Relaxed surfaces of Cd3Ti4 (I4/mmm)

Miller indices refer to the conventional cell with roughly a = 2.9 Å, c = 30.2 Å. A slab's termination, or an adsorbate's site, needn't be the most stable one. Unless it was free, the lattice is the bulk crystal's, which may come from another functional.

A (001) slab (3 Cd and 4 Ti atoms, net moment 1.7 μB), relaxed in r2SCAN with the first 3 atoms held:
7
Lattice="2.8803 0 0 0 2.8803 0 0 0 27.9277" pbc="T T F"
Cd 0 0 11.631
Ti 1.44 1.44 13.869
Cd 0 0 16.104
Ti 0 0 7.365
Ti 1.44 1.44 9.277
Ti 1.44 1.44 18.347
Cd 0 0 20.493

A (107) slab (15 Cd and 20 Ti atoms, net moment 17.3 μB), relaxed in r2SCAN:
35
Lattice="2.8803 0 0 -1.4402 18.5525 0 0 0 24.5299" pbc="T T F"
Cd 0 2.2 7.323
Cd 1.44 10.08 7.297
Cd 1.44 15.388 7.278
Ti 0 7.344 7.492
Ti 0 12.713 7.512
Ti 0 18.055 7.502
Ti 1.44 4.954 7.638
Cd 0 0.668 9.84
Cd 1.44 8.56 9.846
Ti 0 11.218 9.811
Cd 1.44 13.883 9.843
Ti 0 16.541 9.764
Ti 1.44 3.404 9.935
Ti 0 5.811 9.86
Ti 0 4.218 12.213
Cd 1.44 17.597 12.213
Ti 1.44 1.813 12.317
Cd 1.44 6.987 12.317
Ti 0 9.623 12.272
Cd 1.44 12.292 12.265
Ti 0 14.96 12.258
Ti 0 2.627 14.595
Ti 1.44 0.221 14.67
Cd 1.44 5.363 14.69
Cd 1.44 10.701 14.687
Ti 0 13.366 14.718
Cd 1.44 16.024 14.683
Ti 0 8.042 14.766
Ti 0 1.077 16.892
Ti 0 6.529 17.028
Ti 0 11.871 17.018
Ti 0 17.24 17.038
Cd 1.44 3.832 17.207
Cd 1.44 14.504 17.233
Cd 1.44 9.196 17.251

A (105) slab (12 Cd and 16 Ti atoms, net moment 10.7 μB), relaxed in r2SCAN:
28
Lattice="2.8803 0 0 -1.4402 17.1585 0 0 0 24.6622" pbc="T T F"
Cd 0 0.574 7.546
Ti 1.44 3.391 7.715
Ti 0 14.993 8.086
Cd 1.44 12.289 8.251
Cd 1.44 6.965 8.902
Ti 0 9.672 8.873
Ti 0 4.462 9.747
Ti 1.44 2.015 9.961
Cd 1.44 16.436 10.215
Ti 0 13.76 10.518
Cd 1.44 11.134 11.04
Ti 0 8.429 11.303
Cd 1.44 5.906 11.889
Ti 0 3.121 12.162
Ti 1.44 0.741 12.5
Cd 1.44 15.114 12.773
Ti 0 12.591 13.36
Cd 1.44 9.887 13.623
Ti 0 7.261 14.144
Cd 1.44 4.584 14.447
Ti 0 1.847 14.701
Ti 0 16.559 14.915
Ti 0 11.349 15.79
Cd 1.44 14.056 15.761
Cd 1.44 8.732 16.411
Ti 0 6.028 16.576
Ti 0 0.472 16.948
Cd 1.44 3.288 17.116
